Relaxed structures from a DFT study of the etch step (*O)3SiH + HF(g) + HF(g) → (*O)2SiHF + *OH + HF(g) (HF breaking the Si-O back bond, with a second HF as the proton's relay) on α-cristobalite SiO2(101) with 4.9 Si-H per nm²

They can include metastable forms, forms that only their symmetry keeps from distorting, and reference structures, such as a clean host or a free molecule. Many lattices were held, and may come from another functional. Learned potentials proposed many of the starting structures, and made any amorphous part.

A slab (2 F, 18 H, 56 O and 32 Si atoms), relaxed in r2SCAN+rVV10 with the first 40 atoms held:
108
Lattice="12.8567 0 0 -2.0524 12.6918 0 0 0 22.5" pbc="T T F"
H 7.08 2.814 6
H 3.353 5.987 6
H -0.375 9.16 6
H 8.755 12.333 6
H 1.73 0.184 6.474
H 10.859 3.357 6.474
H 7.132 6.53 6.474
H 3.405 9.703 6.474
O 5.86 1.102 7.332
O 2.133 4.275 7.332
O 11.262 7.448 7.332
O 7.535 10.621 7.332
Si 6.589 2.542 7.355
Si 2.862 5.715 7.355
Si -0.866 8.888 7.355
Si 8.264 12.061 7.355
Si 2.254 0.295 7.843
O 9.267 0.518 7.774
Si 11.383 3.467 7.843
O 5.539 3.691 7.774
Si 7.656 6.64 7.843
O 1.812 6.864 7.774
Si 3.929 9.813 7.843
O 10.941 10.037 7.774
O 0 2.816 7.898
O 9.129 5.989 7.898
O 5.402 9.162 7.898
O 1.675 12.335 7.898
Si 5.232 0.017 8.345
O 2.383 1.84 8.29
Si 1.505 3.19 8.345
O 11.512 5.013 8.29
Si 10.634 6.363 8.345
O 7.785 8.186 8.29
Si 6.907 9.536 8.345
O 4.058 11.358 8.29
O 7.806 2.577 8.414
O 4.078 5.75 8.414
O 0.351 8.923 8.414
O 9.481 12.096 8.414
Si 9.103 1.72 8.842
Si 5.377 4.892 8.847
Si 1.65 8.066 8.845
Si 10.779 11.238 8.845
O 10.409 2.671 8.87
O 6.681 5.848 8.865
O 2.954 9.02 8.866
O -0.773 12.192 8.867
O 5.254 0.656 9.829
O 1.538 3.816 9.835
O 10.672 6.993 9.833
O 6.956 10.159 9.836
O 8.892 1.125 10.333
O 5.183 4.297 10.332
O 1.446 7.474 10.33
O 10.57 10.647 10.331
Si 4.692 0.397 11.319
O 0.203 2.129 11.325
Si 0.971 3.556 11.322
O 9.332 5.302 11.309
Si 10.1 6.726 11.317
O 5.604 8.498 11.345
Si 6.395 9.905 11.325
O 1.894 11.655 11.332
O 3.666 1.565 11.741
O -0.068 4.728 11.716
O 9.065 7.898 11.72
O 5.393 11.113 11.708
Si 9.517 1.317 11.805
Si 5.772 4.471 11.829
Si 2.049 7.642 11.821
Si -1.674 10.809 11.819
O 10.964 0.622 11.915
O 7.238 3.796 11.933
O 3.515 6.972 11.907
O -0.206 10.145 11.895
O 9.655 2.863 12.239
O 5.934 6.033 12.221
O 2.204 9.199 12.233
O -1.532 12.365 12.236
Si 12.482 1.017 12.35
Si 1.3 10.539 12.347
O 5.918 0.425 12.372
O 2.164 3.585 12.406
Si 8.748 4.208 12.353
O 11.294 6.749 12.406
Si 5.023 7.366 12.352
O 7.589 9.93 12.413
Si 3.486 2.746 12.849
O 4.767 3.735 12.846
Si -0.238 5.908 12.822
O 1.051 6.888 12.839
Si 8.905 9.075 12.829
O 10.198 10.047 12.845
Si 5.157 12.265 12.816
O 8.506 0.594 12.878
H 12.521 1.522 13.728
H 8.817 4.731 13.722
H 5.068 7.861 13.734
H 1.337 11.043 13.726
H 8.459 1.471 14.243
H 3.285 2.204 14.19
H -0.411 5.355 14.167
H 8.727 8.522 14.173
H 5 11.721 14.164
F 8.321 2.027 15.009
F 5.767 1.665 15.218
H 6.676 1.891 15.261

A slab (2 F, 18 H, 56 O and 32 Si atoms), relaxed in r2SCAN+rVV10 with the first 40 atoms held:
108
Lattice="12.8567 0 0 -2.0524 12.6918 0 0 0 22.5" pbc="T T F"
H 7.08 2.814 6
H 3.353 5.987 6
H -0.375 9.16 6
H 8.755 12.333 6
H 1.73 0.184 6.474
H 10.859 3.357 6.474
H 7.132 6.53 6.474
H 3.405 9.703 6.474
O 5.86 1.102 7.332
O 2.133 4.275 7.332
O 11.262 7.448 7.332
O 7.535 10.621 7.332
Si 6.589 2.542 7.355
Si 2.862 5.715 7.355
Si -0.866 8.888 7.355
Si 8.264 12.061 7.355
Si 2.254 0.295 7.843
O 9.267 0.518 7.774
Si 11.383 3.467 7.843
O 5.539 3.691 7.774
Si 7.656 6.64 7.843
O 1.812 6.864 7.774
Si 3.929 9.813 7.843
O 10.941 10.037 7.774
O 0 2.816 7.898
O 9.129 5.989 7.898
O 5.402 9.162 7.898
O 1.675 12.335 7.898
Si 5.232 0.017 8.345
O 2.383 1.84 8.29
Si 1.505 3.19 8.345
O 11.512 5.013 8.29
Si 10.634 6.363 8.345
O 7.785 8.186 8.29
Si 6.907 9.536 8.345
O 4.058 11.358 8.29
O 7.806 2.577 8.414
O 4.078 5.75 8.414
O 0.351 8.923 8.414
O 9.481 12.096 8.414
Si 9.103 1.717 8.845
Si 5.377 4.892 8.845
Si 1.648 8.062 8.843
Si 10.774 11.238 8.843
O 10.407 2.672 8.864
O 6.68 5.849 8.866
O 2.952 9.02 8.869
O -0.773 12.187 8.868
O 1.561 3.847 9.821
O 10.705 7.02 9.82
O 6.935 10.157 9.844
O 5.26 0.611 9.857
O 8.906 1.114 10.327
O 5.187 4.289 10.33
O 1.443 7.427 10.311
O 10.518 10.652 10.324
Si 4.636 0.333 11.32
O 0.364 2.092 11.312
Si 1.034 3.558 11.315
O 9.311 5.36 11.251
Si 10.127 6.748 11.298
O 5.648 8.436 11.333
Si 6.405 9.867 11.339
O 1.797 11.608 11.279
O 3.643 1.539 11.716
O -0.057 4.668 11.74
O 9.118 7.932 11.714
O 11.065 0.657 11.794
Si 9.605 1.355 11.76
Si 5.824 4.428 11.81
Si 2.045 7.591 11.801
O -0.269 10.042 11.812
Si -1.699 10.787 11.799
O 5.393 11.039 11.792
O 7.3 3.775 11.868
O 3.527 6.954 11.89
O 9.802 2.936 12.073
O 5.94 5.982 12.248
O 2.142 9.152 12.196
O -1.468 12.331 12.221
Si 12.563 0.998 12.303
Si 8.813 4.203 12.265
Si 5.038 7.324 12.342
Si 1.215 10.475 12.29
O 2.249 3.641 12.381
O 11.313 6.713 12.395
O 7.591 9.894 12.43
O 5.781 0.248 12.478
Si 3.523 2.733 12.815
O 4.862 3.638 12.837
Si -0.231 5.863 12.826
O 1.074 6.821 12.832
Si 8.92 9.074 12.846
O 8.634 0.705 12.871
O 10.184 10.081 12.872
Si 4.505 11.619 12.997
H 3.563 10.595 13.431
H 12.565 1.499 13.686
H 8.879 4.675 13.656
H 5.069 7.833 13.722
H 1.178 10.989 13.665
H 8.881 0.875 13.794
H 3.314 2.191 14.16
H -0.42 5.334 14.178
H 8.757 8.495 14.182
F 5.247 11.878 14.4
H 8.241 0.161 15.456
F 8.891 0.819 15.594

A slab (2 F, 18 H, 56 O and 32 Si atoms), relaxed in r2SCAN+rVV10 with the first 40 atoms held:
108
Lattice="12.8567 0 0 -2.0524 12.6918 0 0 0 22.5" pbc="T T F"
H 7.08 2.814 6
H 3.353 5.987 6
H -0.375 9.16 6
H 8.755 12.333 6
H 1.73 0.184 6.474
H 10.859 3.357 6.474
H 7.132 6.53 6.474
H 3.405 9.703 6.474
O 5.86 1.102 7.332
O 2.133 4.275 7.332
O 11.262 7.448 7.332
O 7.535 10.621 7.332
Si 6.589 2.542 7.355
Si 2.862 5.715 7.355
Si -0.866 8.888 7.355
Si 8.264 12.061 7.355
Si 2.254 0.295 7.843
O 9.267 0.518 7.774
Si 11.383 3.467 7.843
O 5.539 3.691 7.774
Si 7.656 6.64 7.843
O 1.812 6.864 7.774
Si 3.929 9.813 7.843
O 10.941 10.037 7.774
O 0 2.816 7.898
O 9.129 5.989 7.898
O 5.402 9.162 7.898
O 1.675 12.335 7.898
Si 5.232 0.017 8.345
O 2.383 1.84 8.29
Si 1.505 3.19 8.345
O 11.512 5.013 8.29
Si 10.634 6.363 8.345
O 7.785 8.186 8.29
Si 6.907 9.536 8.345
O 4.058 11.358 8.29
O 7.806 2.577 8.414
O 4.078 5.75 8.414
O 0.351 8.923 8.414
O 9.481 12.096 8.414
Si 9.102 1.721 8.842
Si 5.376 4.892 8.847
Si 1.649 8.065 8.846
Si 10.779 11.238 8.845
O 10.41 2.67 8.87
O 6.681 5.847 8.865
O 2.954 9.021 8.866
O -0.773 12.193 8.867
O 5.262 0.651 9.831
O 1.544 3.818 9.834
O 10.67 6.991 9.834
O 6.951 10.163 9.835
O 8.89 1.127 10.335
O 5.167 4.302 10.33
O 1.447 7.474 10.332
O 10.574 10.646 10.331
Si 4.711 0.386 11.323
O 0.234 2.116 11.32
Si 0.985 3.549 11.323
O 9.373 5.274 11.321
Si 10.112 6.71 11.322
O 5.625 8.469 11.328
Si 6.394 9.887 11.321
O 1.924 11.639 11.344
O 3.674 1.543 11.746
O -0.059 4.712 11.727
O 9.068 7.873 11.733
O 5.363 11.068 11.72
Si 9.529 1.3 11.803
Si 5.786 4.461 11.818
Si 2.059 7.628 11.821
Si -1.666 10.799 11.817
O 10.988 0.625 11.889
O 7.255 3.797 11.864
O 3.526 6.96 11.896
O -0.195 10.139 11.885
O 5.942 6.018 12.233
O 2.211 9.183 12.244
O -1.52 12.353 12.244
Si 12.5 1.01 12.343
O 9.644 2.835 12.273
Si 5.033 7.351 12.345
Si 1.31 10.525 12.348
O 5.943 0.43 12.374
O 2.182 3.576 12.407
Si 8.745 4.19 12.357
O 11.317 6.753 12.399
O 7.594 9.921 12.403
Si 3.504 2.738 12.839
O 4.791 3.713 12.838
Si -0.227 5.899 12.825
O 1.071 6.866 12.842
Si 8.908 9.064 12.827
O 10.206 10.031 12.838
Si 5.17 12.244 12.812
O 8.567 0.497 12.863
H 12.528 1.519 13.72
H 8.79 4.729 13.718
H 5.07 7.863 13.722
H 1.337 11.028 13.728
H 3.321 2.197 14.187
H -0.409 5.353 14.172
H 8.725 8.527 14.177
H 4.999 11.719 14.169
H 9.009 0.84 14.384
F 7.149 2.708 14.752
H 7.875 2.254 15.138
F 9.158 1.189 15.261

A slab (2 F, 18 H, 56 O and 32 Si atoms), relaxed in r2SCAN+rVV10 with the first 40 atoms held:
108
Lattice="12.8567 0 0 -2.0524 12.6918 0 0 0 22.5" pbc="T T F"
H 7.08 2.814 6
H 3.353 5.987 6
H -0.375 9.16 6
H 8.755 12.333 6
H 1.73 0.184 6.474
H 10.859 3.357 6.474
H 7.132 6.53 6.474
H 3.405 9.703 6.474
O 5.86 1.102 7.332
O 2.133 4.275 7.332
O 11.262 7.448 7.332
O 7.535 10.621 7.332
Si 6.589 2.542 7.355
Si 2.862 5.715 7.355
Si -0.866 8.888 7.355
Si 8.264 12.061 7.355
Si 2.254 0.295 7.843
O 9.267 0.518 7.774
Si 11.383 3.467 7.843
O 5.539 3.691 7.774
Si 7.656 6.64 7.843
O 1.812 6.864 7.774
Si 3.929 9.813 7.843
O 10.941 10.037 7.774
O 0 2.816 7.898
O 9.129 5.989 7.898
O 5.402 9.162 7.898
O 1.675 12.335 7.898
Si 5.232 0.017 8.345
O 2.383 1.84 8.29
Si 1.505 3.19 8.345
O 11.512 5.013 8.29
Si 10.634 6.363 8.345
O 7.785 8.186 8.29
Si 6.907 9.536 8.345
O 4.058 11.358 8.29
O 7.806 2.577 8.414
O 4.078 5.75 8.414
O 0.351 8.923 8.414
O 9.481 12.096 8.414
Si 9.105 1.719 8.849
Si 5.376 4.892 8.845
Si 1.649 8.065 8.845
Si 10.78 11.24 8.845
O 10.407 2.676 8.866
O 6.68 5.848 8.867
O 2.955 9.019 8.867
O -0.771 12.19 8.866
O 5.254 0.65 9.83
O 1.535 3.822 9.833
O 10.68 6.982 9.835
O 6.94 10.141 9.855
O 8.909 1.124 10.335
O 5.164 4.299 10.328
O 1.44 7.473 10.328
O 10.568 10.654 10.332
Si 4.668 0.378 11.306
O 0.181 2.1 11.264
Si 0.935 3.529 11.304
O 9.3 5.276 11.281
Si 10.079 6.69 11.299
O 5.6 8.454 11.345
Si 6.35 9.88 11.332
O 1.885 11.628 11.311
O 3.62 1.536 11.707
O -0.102 4.703 11.707
O 9.032 7.872 11.666
Si 9.496 1.292 11.836
Si 5.745 4.448 11.828
Si 2.021 7.629 11.828
Si -1.687 10.821 11.825
O 5.345 11.057 11.77
O 7.21 3.777 11.925
O 3.487 6.957 11.929
O -0.225 10.144 11.911
O 10.955 0.622 11.956
O 9.631 2.85 12.247
Si 8.723 4.185 12.337
O 5.898 6.003 12.256
O 2.177 9.182 12.252
Si 1.286 10.533 12.348
O -1.545 12.369 12.252
O 5.874 0.424 12.38
Si 12.476 1.031 12.362
O 2.12 3.552 12.407
O 11.247 6.713 12.415
Si 4.997 7.343 12.367
O 7.557 9.887 12.454
O 8.484 0.535 12.842
Si 3.445 2.713 12.818
O 4.736 3.691 12.83
Si -0.272 5.878 12.817
O 1.01 6.868 12.827
Si 8.92 9.014 12.801
O 10.173 10.021 12.816
Si 5.125 12.276 12.835
H -0.264 1.643 13.685
H 8.782 4.733 13.699
H 5.05 7.861 13.741
H 1.339 11.059 13.718
H 7.375 10.662 13.859
H 8.748 8.445 14.138
H 3.279 2.155 14.161
H -0.434 5.326 14.163
H 4.905 11.745 14.179
F 7.412 11.016 14.748
H 8.787 11.88 14.902
F 9.604 12.345 14.89

A slab (2 F, 18 H, 56 O and 32 Si atoms), relaxed in r2SCAN+rVV10 with the first 40 atoms held:
108
Lattice="12.8567 0 0 -2.0524 12.6918 0 0 0 22.5" pbc="T T F"
H 7.08 2.814 6
H 3.353 5.987 6
H -0.375 9.16 6
H 8.755 12.333 6
H 1.73 0.184 6.474
H 10.859 3.357 6.474
H 7.132 6.53 6.474
H 3.405 9.703 6.474
O 5.86 1.102 7.332
O 2.133 4.275 7.332
O 11.262 7.448 7.332
O 7.535 10.621 7.332
Si 6.589 2.542 7.355
Si 2.862 5.715 7.355
Si -0.866 8.888 7.355
Si 8.264 12.061 7.355
Si 2.254 0.295 7.843
O 9.267 0.518 7.774
Si 11.383 3.467 7.843
O 5.539 3.691 7.774
Si 7.656 6.64 7.843
O 1.812 6.864 7.774
Si 3.929 9.813 7.843
O 10.941 10.037 7.774
O 0 2.816 7.898
O 9.129 5.989 7.898
O 5.402 9.162 7.898
O 1.675 12.335 7.898
Si 5.232 0.017 8.345
O 2.383 1.84 8.29
Si 1.505 3.19 8.345
O 11.512 5.013 8.29
Si 10.634 6.363 8.345
O 7.785 8.186 8.29
Si 6.907 9.536 8.345
O 4.058 11.358 8.29
O 7.806 2.577 8.414
O 4.078 5.75 8.414
O 0.351 8.923 8.414
O 9.481 12.096 8.414
Si 9.102 1.72 8.841
Si 5.377 4.893 8.846
Si 1.65 8.066 8.845
Si 10.779 11.238 8.845
O 10.409 2.671 8.87
O 6.681 5.848 8.865
O 2.954 9.02 8.866
O -0.773 12.192 8.867
O 5.257 0.656 9.828
O 1.542 3.816 9.835
O 10.67 6.989 9.835
O 6.953 10.163 9.835
O 8.889 1.123 10.332
O 5.181 4.298 10.329
O 1.447 7.475 10.331
O 10.572 10.647 10.331
Si 4.698 0.396 11.318
O 0.204 2.127 11.314
Si 0.972 3.552 11.322
O 9.336 5.302 11.325
Si 10.104 6.725 11.322
O 5.61 8.497 11.343
Si 6.395 9.907 11.325
O 1.901 11.653 11.334
O 3.671 1.562 11.739
O -0.065 4.725 11.717
O 9.071 7.9 11.724
O 5.388 11.109 11.717
Si 9.521 1.311 11.801
Si 5.773 4.473 11.825
Si 2.054 7.639 11.821
Si -1.67 10.81 11.818
O 10.97 0.621 11.905
O 7.237 3.793 11.922
O 3.521 6.97 11.904
O -0.202 10.145 11.892
O 9.654 2.857 12.236
O 5.942 6.034 12.219
O 2.207 9.196 12.236
O -1.526 12.366 12.234
Si 12.486 1.016 12.343
Si 5.028 7.365 12.35
Si 1.304 10.536 12.347
O 5.923 0.427 12.37
O 2.158 3.57 12.415
Si 8.744 4.2 12.354
O 11.303 6.751 12.406
O 7.593 9.934 12.409
Si 3.492 2.744 12.846
O 4.76 3.746 12.839
Si -0.232 5.905 12.822
O 1.059 6.881 12.839
Si 8.908 9.079 12.829
O 10.203 10.05 12.846
Si 5.16 12.269 12.82
O 8.527 0.571 12.878
H 12.522 1.526 13.719
H 8.802 4.703 13.732
H 5.071 7.861 13.732
H 1.339 11.04 13.726
H 3.315 2.197 14.19
H -0.407 5.353 14.167
H 8.728 8.529 14.174
H 4.999 11.726 14.17
H 8.744 1.225 14.35
F 6.192 1.904 15.021
F 8.743 1.682 15.19
H 7.101 1.926 15.256

A slab (1 F, 17 H, 56 O and 32 Si atoms), relaxed in r2SCAN+rVV10 with the first 40 atoms held:
106
Lattice="12.8567 0 0 -2.0524 12.6918 0 0 0 22.5" pbc="T T F"
H 7.08 2.814 6
H 3.353 5.987 6
H -0.375 9.16 6
H 8.755 12.333 6
H 1.73 0.184 6.474
H 10.859 3.357 6.474
H 7.132 6.53 6.474
H 3.405 9.703 6.474
O 5.86 1.102 7.332
O 2.133 4.275 7.332
O 11.262 7.448 7.332
O 7.535 10.621 7.332
Si 6.589 2.542 7.355
Si 2.862 5.715 7.355
Si -0.866 8.888 7.355
Si 8.264 12.061 7.355
Si 2.254 0.295 7.843
O 9.267 0.518 7.774
Si 11.383 3.467 7.843
O 5.539 3.691 7.774
Si 7.656 6.64 7.843
O 1.812 6.864 7.774
Si 3.929 9.813 7.843
O 10.941 10.037 7.774
O 0 2.816 7.898
O 9.129 5.989 7.898
O 5.402 9.162 7.898
O 1.675 12.335 7.898
Si 5.232 0.017 8.345
O 2.383 1.84 8.29
Si 1.505 3.19 8.345
O 11.512 5.013 8.29
Si 10.634 6.363 8.345
O 7.785 8.186 8.29
Si 6.907 9.536 8.345
O 4.058 11.358 8.29
O 7.806 2.577 8.414
O 4.078 5.75 8.414
O 0.351 8.923 8.414
O 9.481 12.096 8.414
Si 9.102 1.718 8.847
Si 5.377 4.894 8.845
Si 1.65 8.066 8.846
Si 10.78 11.239 8.846
O 10.407 2.668 8.869
O 6.68 5.848 8.864
O 2.954 9.022 8.864
O -0.772 12.193 8.864
O 5.289 0.623 9.847
O 1.526 3.83 9.829
O 10.654 7.007 9.828
O 6.982 10.146 9.832
O 8.869 1.106 10.332
O 5.176 4.301 10.329
O 1.444 7.482 10.333
O 10.586 10.657 10.336
H 5.375 11.895 10.895
Si 4.657 0.483 11.329
O 0.102 2.211 11.311
Si 0.903 3.615 11.302
O 9.199 5.433 11.326
Si 10.035 6.818 11.307
Si 6.327 9.954 11.296
O 5.555 8.539 11.391
O 1.882 11.74 11.437
O 5.248 11.151 11.496
O 3.578 1.661 11.59
O -0.108 4.823 11.656
O 9.047 8.043 11.665
Si 9.462 1.381 11.822
Si 5.733 4.497 11.834
Si 2.012 7.682 11.834
Si -1.702 10.883 11.834
O 10.903 0.671 11.964
O 7.193 3.818 11.976
O 3.471 7.002 11.965
O -0.235 10.227 11.976
O 9.655 2.963 12.094
O 5.889 6.059 12.222
O 2.167 9.243 12.219
O -1.565 12.454 12.196
Si 12.424 1.085 12.347
Si 8.713 4.263 12.333
O 5.822 0.684 12.42
O 2.075 3.628 12.417
O 11.22 6.805 12.409
Si 4.986 7.395 12.387
O 7.495 10.023 12.414
Si 1.287 10.588 12.408
Si 3.413 2.779 12.767
O 4.694 3.767 12.827
Si -0.3 5.968 12.795
O 0.98 6.958 12.842
Si 8.835 9.19 12.802
O 8.449 0.74 12.891
O 10.123 10.172 12.852
Si 6.984 0.513 13.523
H 12.508 1.589 13.724
H 8.827 4.713 13.726
H 5.054 7.864 13.777
H 1.35 11.033 13.807
H 3.264 2.146 14.081
H -0.47 5.374 14.123
H 8.665 8.594 14.13
H 4.851 11.938 14.242
F 6.758 1.681 14.576

A slab (1 F, 17 H, 56 O and 32 Si atoms), relaxed in r2SCAN+rVV10 with the first 40 atoms held:
106
Lattice="12.8567 0 0 -2.0524 12.6918 0 0 0 22.5" pbc="T T F"
H 7.08 2.814 6
H 3.353 5.987 6
H -0.375 9.16 6
H 8.755 12.333 6
H 1.73 0.184 6.474
H 10.859 3.357 6.474
H 7.132 6.53 6.474
H 3.405 9.703 6.474
O 5.86 1.102 7.332
O 2.133 4.275 7.332
O 11.262 7.448 7.332
O 7.535 10.621 7.332
Si 6.589 2.542 7.355
Si 2.862 5.715 7.355
Si -0.866 8.888 7.355
Si 8.264 12.061 7.355
Si 2.254 0.295 7.843
O 9.267 0.518 7.774
Si 11.383 3.467 7.843
O 5.539 3.691 7.774
Si 7.656 6.64 7.843
O 1.812 6.864 7.774
Si 3.929 9.813 7.843
O 10.941 10.037 7.774
O 0 2.816 7.898
O 9.129 5.989 7.898
O 5.402 9.162 7.898
O 1.675 12.335 7.898
Si 5.232 0.017 8.345
O 2.383 1.84 8.29
Si 1.505 3.19 8.345
O 11.512 5.013 8.29
Si 10.634 6.363 8.345
O 7.785 8.186 8.29
Si 6.907 9.536 8.345
O 4.058 11.358 8.29
O 7.806 2.577 8.414
O 4.078 5.75 8.414
O 0.351 8.923 8.414
O 9.481 12.096 8.414
Si 9.102 1.717 8.848
Si 5.378 4.892 8.846
Si 1.649 8.065 8.845
Si 10.78 11.24 8.843
O 10.407 2.672 8.864
O 6.681 5.846 8.866
O 2.955 9.025 8.875
O -0.77 12.192 8.866
O 5.264 0.639 9.838
O 1.536 3.822 9.833
O 10.659 6.99 9.836
O 6.932 10.153 9.836
O 8.891 1.119 10.329
O 5.17 4.292 10.328
O 1.449 7.474 10.331
O 10.59 10.647 10.329
Si 4.711 0.421 11.335
O 0.173 2.133 11.296
Si 0.943 3.554 11.308
O 9.296 5.328 11.338
Si 10.078 6.744 11.322
O 5.726 8.313 11.277
Si 6.347 9.815 11.305
O 2.064 11.608 11.426
H 4.272 10.587 11.469
O 3.547 1.495 11.669
O -0.086 4.733 11.702
O 9.058 7.932 11.716
O 5.165 10.851 11.722
Si 9.498 1.296 11.815
Si 5.764 4.387 11.829
Si 2.058 7.614 11.822
Si -1.665 10.832 11.817
O 10.954 0.603 11.905
O 7.241 3.735 11.896
O 3.526 6.949 11.893
O -0.177 10.195 11.895
O 9.678 2.863 12.191
O 2.216 9.171 12.25
O -1.526 12.388 12.231
Si 12.458 1.024 12.331
Si 8.741 4.177 12.337
O 5.899 5.92 12.324
Si 5.049 7.293 12.342
O 5.884 0.648 12.406
O 2.133 3.566 12.405
O 11.286 6.764 12.399
O 7.544 9.962 12.381
Si 1.33 10.524 12.389
Si 3.43 2.673 12.793
O 4.758 3.593 12.804
Si -0.256 5.908 12.811
O 1.052 6.867 12.836
Si 8.873 9.126 12.806
O 10.188 10.076 12.83
O 8.523 0.563 12.861
Si 7.051 0.457 13.501
H 12.508 1.548 13.703
H 8.774 4.663 13.722
H 5.08 7.876 13.691
H 1.339 10.997 13.779
H 3.254 2.105 14.132
H -0.435 5.354 14.155
H 8.69 8.586 14.155
H 4.841 11.929 14.286
F 6.9 1.687 14.5

A slab (1 F, 17 H, 56 O and 32 Si atoms), relaxed in r2SCAN+rVV10 with the first 40 atoms held:
106
Lattice="12.8567 0 0 -2.0524 12.6918 0 0 0 22.5" pbc="T T F"
H 7.08 2.814 6
H 3.353 5.987 6
H -0.375 9.16 6
H 8.755 12.333 6
H 1.73 0.184 6.474
H 10.859 3.357 6.474
H 7.132 6.53 6.474
H 3.405 9.703 6.474
O 5.86 1.102 7.332
O 2.133 4.275 7.332
O 11.262 7.448 7.332
O 7.535 10.621 7.332
Si 6.589 2.542 7.355
Si 2.862 5.715 7.355
Si -0.866 8.888 7.355
Si 8.264 12.061 7.355
Si 2.254 0.295 7.843
O 9.267 0.518 7.774
Si 11.383 3.467 7.843
O 5.539 3.691 7.774
Si 7.656 6.64 7.843
O 1.812 6.864 7.774
Si 3.929 9.813 7.843
O 10.941 10.037 7.774
O 0 2.816 7.898
O 9.129 5.989 7.898
O 5.402 9.162 7.898
O 1.675 12.335 7.898
Si 5.232 0.017 8.345
O 2.383 1.84 8.29
Si 1.505 3.19 8.345
O 11.512 5.013 8.29
Si 10.634 6.363 8.345
O 7.785 8.186 8.29
Si 6.907 9.536 8.345
O 4.058 11.358 8.29
O 7.806 2.577 8.414
O 4.078 5.75 8.414
O 0.351 8.923 8.414
O 9.481 12.096 8.414
Si 9.101 1.717 8.847
Si 5.378 4.895 8.844
Si 1.65 8.067 8.846
Si 10.78 11.239 8.846
O 10.407 2.668 8.869
O 6.681 5.847 8.865
O 2.954 9.022 8.864
O -0.772 12.193 8.864
O 5.287 0.623 9.848
O 1.523 3.831 9.829
O 10.653 7.009 9.828
O 6.988 10.142 9.831
O 8.866 1.108 10.333
O 5.178 4.303 10.33
O 1.444 7.481 10.332
O 10.587 10.659 10.337
H 5.394 11.918 10.863
Si 4.651 0.487 11.328
O 0.091 2.217 11.312
Si 0.893 3.621 11.299
O 9.183 5.445 11.321
Si 10.025 6.828 11.303
Si 6.313 9.97 11.291
O 5.539 8.555 11.395
O 1.872 11.748 11.445
O 5.236 11.17 11.453
O 3.573 1.671 11.579
O -0.117 4.83 11.649
O 9.039 8.055 11.658
Si 9.453 1.387 11.824
Si 5.725 4.509 11.837
Si 2.006 7.687 11.835
Si -1.709 10.888 11.837
O 10.892 0.679 11.974
O 7.184 3.827 12.001
O 3.463 7.008 11.976
O -0.241 10.235 11.987
O 9.645 2.972 12.091
O 5.88 6.071 12.221
O 2.158 9.249 12.216
O -1.574 12.46 12.196
Si 12.416 1.091 12.349
Si 8.71 4.275 12.331
O 5.808 0.699 12.428
O 2.066 3.635 12.415
O 11.205 6.806 12.409
Si 4.978 7.41 12.392
O 7.484 10.039 12.406
Si 1.283 10.594 12.417
Si 3.403 2.784 12.757
O 4.685 3.773 12.828
Si -0.311 5.973 12.791
O 0.968 6.964 12.839
Si 8.82 9.202 12.795
O 8.435 0.754 12.894
O 10.111 10.18 12.851
Si 6.966 0.593 13.54
H 12.505 1.597 13.726
H 8.837 4.723 13.725
H 5.051 7.871 13.784
H 1.349 11.034 13.816
H 3.257 2.148 14.071
H -0.478 5.375 14.118
H 8.648 8.6 14.12
F 4.832 11.884 14.27
H 6.755 1.629 14.553

A slab (1 F, 17 H, 56 O and 32 Si atoms), relaxed in r2SCAN+rVV10 with the first 40 atoms held:
106
Lattice="12.8567 0 0 -2.0524 12.6918 0 0 0 22.5" pbc="T T F"
H 7.08 2.814 6
H 3.353 5.987 6
H -0.375 9.16 6
H 8.755 12.333 6
H 1.73 0.184 6.474
H 10.859 3.357 6.474
H 7.132 6.53 6.474
H 3.405 9.703 6.474
O 5.86 1.102 7.332
O 2.133 4.275 7.332
O 11.262 7.448 7.332
O 7.535 10.621 7.332
Si 6.589 2.542 7.355
Si 2.862 5.715 7.355
Si -0.866 8.888 7.355
Si 8.264 12.061 7.355
Si 2.254 0.295 7.843
O 9.267 0.518 7.774
Si 11.383 3.467 7.843
O 5.539 3.691 7.774
Si 7.656 6.64 7.843
O 1.812 6.864 7.774
Si 3.929 9.813 7.843
O 10.941 10.037 7.774
O 0 2.816 7.898
O 9.129 5.989 7.898
O 5.402 9.162 7.898
O 1.675 12.335 7.898
Si 5.232 0.017 8.345
O 2.383 1.84 8.29
Si 1.505 3.19 8.345
O 11.512 5.013 8.29
Si 10.634 6.363 8.345
O 7.785 8.186 8.29
Si 6.907 9.536 8.345
O 4.058 11.358 8.29
O 7.806 2.577 8.414
O 4.078 5.75 8.414
O 0.351 8.923 8.414
O 9.481 12.096 8.414
Si 9.103 1.717 8.848
Si 5.378 4.892 8.846
Si 1.65 8.066 8.844
Si 10.78 11.24 8.843
O 10.407 2.673 8.865
O 6.682 5.845 8.867
O 2.954 9.024 8.873
O -0.771 12.192 8.866
O 5.261 0.641 9.838
O 1.532 3.82 9.834
O 10.654 6.991 9.836
O 6.942 10.151 9.834
O 8.892 1.123 10.331
O 5.173 4.295 10.331
O 1.448 7.476 10.331
O 10.589 10.648 10.329
Si 4.693 0.433 11.329
O 0.147 2.152 11.309
Si 0.928 3.567 11.308
O 9.27 5.346 11.335
Si 10.061 6.759 11.32
O 5.702 8.332 11.289
Si 6.325 9.835 11.294
O 2.02 11.634 11.433
O 3.538 1.526 11.641
H 4.242 10.528 11.597
O 5.137 10.884 11.638
O -0.091 4.758 11.692
O 9.046 7.953 11.706
Si 9.485 1.304 11.821
Si 5.753 4.401 11.836
Si 2.048 7.632 11.824
Si -1.679 10.84 11.821
O 10.939 0.611 11.932
O 7.227 3.742 11.929
O 3.511 6.958 11.914
O -0.196 10.194 11.917
O 9.667 2.875 12.187
O 2.214 9.193 12.238
O -1.536 12.399 12.224
Si 12.448 1.032 12.342
Si 8.735 4.192 12.338
O 5.888 5.934 12.326
O 5.852 0.662 12.416
O 2.115 3.579 12.41
O 11.263 6.769 12.405
Si 5.036 7.307 12.355
O 7.521 9.98 12.374
Si 1.313 10.536 12.398
Si 3.415 2.684 12.782
O 4.743 3.608 12.811
Si -0.268 5.927 12.807
O 1.029 6.899 12.836
Si 8.847 9.144 12.799
O 10.162 10.096 12.831
O 8.493 0.588 12.866
Si 7.021 0.554 13.517
H 12.51 1.549 13.717
H 8.785 4.675 13.725
H 5.073 7.883 13.706
H 1.332 10.998 13.791
H 3.244 2.098 14.115
H -0.438 5.362 14.148
H 8.66 8.597 14.145
F 4.798 11.899 14.33
H 6.873 1.657 14.47
